Relaxed structures: P4/nmm LaCuOS(001) on Pbca ZnSb(100)

4 cells of LaCuOS(001) on 1 of ZnSb(100), with [010] along [010]; the film is strained by +2.1% and −3.0% in the plane and +0.5% along its normal. The learned potential PET-MAD placed the film on the substrate, for up to three pairs of terminations. DFT then relaxed up to 6 Å on each side of the interface, with the rest of the substrate held and the rest of the film rigid, and the same atoms of each slab alone.

The interface (24 Cu, 24 La, 24 O, 24 S, 32 Sb and 32 Zn atoms), relaxed in r2SCAN+rVV10:
160
Lattice="7.6915 0 0 0 8.0971 0 0 0 64" pbc="T T F"
Sb 7.013 0.849 6.885
Sb 4.516 4.879 6.877
Zn 0.891 2.4 8.203
Zn 2.954 6.443 8.197
Zn 5.024 1.188 8.543
Zn 6.511 5.238 8.533
Sb 3.299 3.208 8.839
Sb 0.543 7.261 8.834
Sb 7.036 3.211 10.271
Sb 4.499 7.255 10.272
Zn 0.803 1.007 10.933
Zn 3.041 5.053 10.935
Zn 4.645 3.007 11.389
Zn 6.894 7.056 11.385
Sb 3.206 0.886 12.044
Sb 0.639 4.934 12.044
Sb 7.052 0.886 13.379
Sb 4.485 4.934 13.379
Zn 0.808 3.025 14.019
Zn 3.038 7.073 14.019
Zn 4.654 1.024 14.501
Zn 6.884 5.072 14.501
Sb 3.206 3.163 15.141
Sb 0.639 7.211 15.141
Sb 7.052 3.163 16.476
Sb 4.485 7.211 16.476
Zn 0.808 1.024 17.116
Zn 3.038 5.072 17.116
Zn 4.654 3.025 17.598
Zn 6.884 7.073 17.598
Sb 3.206 0.886 18.238
Sb 0.639 4.934 18.238
Sb 7.052 0.886 19.573
Sb 4.485 4.934 19.573
Zn 0.808 3.025 20.213
Zn 3.038 7.073 20.213
Zn 4.654 1.024 20.695
Zn 6.884 5.072 20.695
Sb 3.206 3.163 21.335
Sb 0.639 7.211 21.335
Sb 7.052 3.163 22.67
Sb 4.485 7.211 22.67
Zn 0.808 1.024 23.31
Zn 3.038 5.072 23.31
Zn 4.654 3.025 23.792
Zn 6.884 7.073 23.792
Sb 3.206 0.886 24.433
Sb 0.639 4.934 24.433
Sb 7.068 0.911 25.733
Sb 4.464 4.96 25.734
Zn 0.773 3.045 26.437
Zn 3.067 7.094 26.437
Zn 4.681 1.054 26.851
Zn 6.852 5.103 26.85
Sb 3.201 3.191 27.506
Sb 0.638 7.239 27.507
Sb 7.058 3.344 28.94
Sb 4.471 7.393 28.941
Zn 0.901 1.193 29.243
Zn 2.935 5.243 29.241
Zn 4.684 2.765 29.865
Zn 6.843 6.812 29.866
Sb 2.99 0.888 30.8
Sb 0.846 4.937 30.799
Cu 3.921 2.767 32.224
Cu 7.604 6.814 32.225
Cu 0.105 3.122 32.453
Cu 3.728 7.17 32.454
S 5.805 2.973 33.325
S 5.72 7.021 33.325
S 2.042 2.854 33.457
S 1.791 6.903 33.458
La 7.685 0.9 35.048
La 3.839 4.949 35.048
La 3.848 0.91 35.091
La 7.675 4.959 35.091
O 3.849 2.933 36.307
O 7.684 2.925 36.291
O 3.839 6.973 36.291
O 7.674 6.982 36.307
O 1.913 0.901 36.387
O 5.77 0.908 36.389
O 1.919 4.95 36.387
O 5.753 4.956 36.389
La 1.916 2.928 37.614
La 5.767 2.931 37.624
La 1.916 6.976 37.614
La 5.756 6.98 37.624
S 3.838 0.906 39.248
S 7.684 0.906 39.248
S 3.838 4.955 39.248
S 7.684 4.955 39.248
Cu 1.916 0.906 40.612
Cu 5.761 0.906 40.612
Cu 3.841 2.931 40.6
Cu 7.686 2.931 40.6
Cu 1.916 4.955 40.612
Cu 5.761 4.955 40.612
Cu 3.841 6.979 40.6
Cu 7.686 6.979 40.6
S 1.917 2.931 41.964
S 5.763 2.931 41.964
S 1.917 6.979 41.964
S 5.763 6.979 41.964
La 3.839 0.906 43.585
La 7.685 0.906 43.585
La 3.839 4.955 43.585
La 7.685 4.955 43.585
O 3.84 2.93 44.83
O 7.685 2.93 44.83
O 3.84 6.978 44.83
O 7.685 6.978 44.83
O 1.916 0.906 44.89
O 5.762 0.906 44.89
O 1.916 4.954 44.89
O 5.762 4.954 44.89
La 1.916 2.93 46.135
La 5.762 2.93 46.135
La 1.916 6.979 46.135
La 5.762 6.979 46.135
S 3.838 0.906 47.755
S 7.684 0.906 47.755
S 3.838 4.955 47.755
S 7.684 4.955 47.755
Cu 1.916 0.906 49.119
Cu 5.761 0.906 49.119
Cu 3.841 2.931 49.108
Cu 7.686 2.931 49.108
Cu 1.916 4.955 49.119
Cu 5.761 4.955 49.119
Cu 3.841 6.979 49.108
Cu 7.686 6.979 49.108
S 1.917 2.931 50.471
S 5.763 2.931 50.471
S 1.917 6.979 50.471
S 5.763 6.979 50.471
La 3.84 0.906 52.067
La 7.686 0.906 52.067
La 3.84 4.954 52.067
La 7.686 4.954 52.067
O 3.841 2.93 53.303
O 7.687 2.93 53.303
O 3.841 6.979 53.303
O 7.687 6.979 53.303
O 1.918 0.906 53.387
O 5.764 0.906 53.387
O 1.918 4.954 53.387
O 5.764 4.954 53.387
La 1.918 2.93 54.602
La 5.764 2.93 54.602
La 1.918 6.978 54.602
La 5.764 6.978 54.602
S 3.841 0.911 56.313
S 7.687 0.911 56.313
S 3.841 4.96 56.313
S 7.687 4.96 56.313
Cu 1.919 0.894 57.174
Cu 5.765 0.894 57.174
Cu 1.919 4.942 57.174
Cu 5.765 4.942 57.174

The strained slab of P4/nmm LaCuOS(001) alone (24 Cu, 24 La, 24 O and 24 S atoms), relaxed in r2SCAN+rVV10:
96
Lattice="7.6915 0 0 0 8.0971 0 0 0 38.4" pbc="T T F"
Cu 3.839 2.944 6.857
Cu 7.684 2.944 6.857
Cu 3.839 6.993 6.857
Cu 7.684 6.993 6.857
S 1.915 2.951 7.694
S 5.761 2.951 7.694
S 1.915 7 7.694
S 5.761 7 7.694
La 3.834 0.925 9.42
La 7.679 0.925 9.42
La 3.834 4.973 9.42
La 7.679 4.973 9.42
O 1.912 0.925 10.738
O 5.758 0.925 10.738
O 3.835 2.949 10.652
O 7.68 2.949 10.652
O 1.912 4.974 10.738
O 5.758 4.974 10.738
O 3.835 6.998 10.652
O 7.68 6.998 10.652
La 1.911 2.95 11.968
La 5.757 2.95 11.968
La 1.911 6.998 11.968
La 5.757 6.998 11.968
S 3.833 0.925 13.59
S 7.679 0.925 13.59
S 3.833 4.974 13.59
S 7.679 4.974 13.59
Cu 3.836 2.95 14.942
Cu 7.682 2.95 14.942
Cu 3.836 6.998 14.942
Cu 7.682 6.998 14.942
Cu 1.911 0.925 14.953
Cu 5.757 0.925 14.953
Cu 1.911 4.974 14.953
Cu 5.757 4.974 14.953
S 1.912 2.95 16.306
S 5.758 2.95 16.306
S 1.912 6.999 16.306
S 5.758 6.999 16.306
La 3.834 0.925 17.926
La 7.68 0.925 17.926
La 3.834 4.974 17.926
La 7.68 4.974 17.926
O 1.911 0.925 19.231
O 5.757 0.925 19.231
O 3.835 2.949 19.172
O 7.681 2.949 19.172
O 1.911 4.974 19.231
O 5.757 4.974 19.231
O 3.835 6.997 19.172
O 7.681 6.997 19.172
La 1.911 2.95 20.477
La 5.757 2.95 20.477
La 1.911 6.998 20.477
La 5.757 6.998 20.477
S 3.833 0.925 22.097
S 7.679 0.925 22.097
S 3.833 4.974 22.097
S 7.679 4.974 22.097
Cu 3.836 2.95 23.449
Cu 7.682 2.95 23.449
Cu 3.836 6.998 23.449
Cu 7.682 6.998 23.449
Cu 1.911 0.925 23.461
Cu 5.757 0.925 23.461
Cu 1.911 4.974 23.461
Cu 5.757 4.974 23.461
S 1.912 2.95 24.813
S 5.758 2.95 24.813
S 1.912 6.999 24.813
S 5.758 6.999 24.813
La 3.835 0.925 26.409
La 7.681 0.925 26.409
La 3.835 4.974 26.409
La 7.681 4.974 26.409
O 3.836 2.95 27.645
O 7.682 2.95 27.645
O 3.836 6.998 27.645
O 7.682 6.998 27.645
O 1.914 0.925 27.728
O 5.759 0.925 27.728
O 1.914 4.973 27.728
O 5.759 4.973 27.728
La 1.913 2.949 28.943
La 5.759 2.949 28.943
La 1.913 6.998 28.943
La 5.759 6.998 28.943
S 3.836 0.93 30.655
S 7.682 0.93 30.655
S 3.836 4.979 30.655
S 7.682 4.979 30.655
Cu 1.914 0.913 31.515
Cu 5.76 0.913 31.515
Cu 1.914 4.962 31.515
Cu 5.76 4.962 31.515
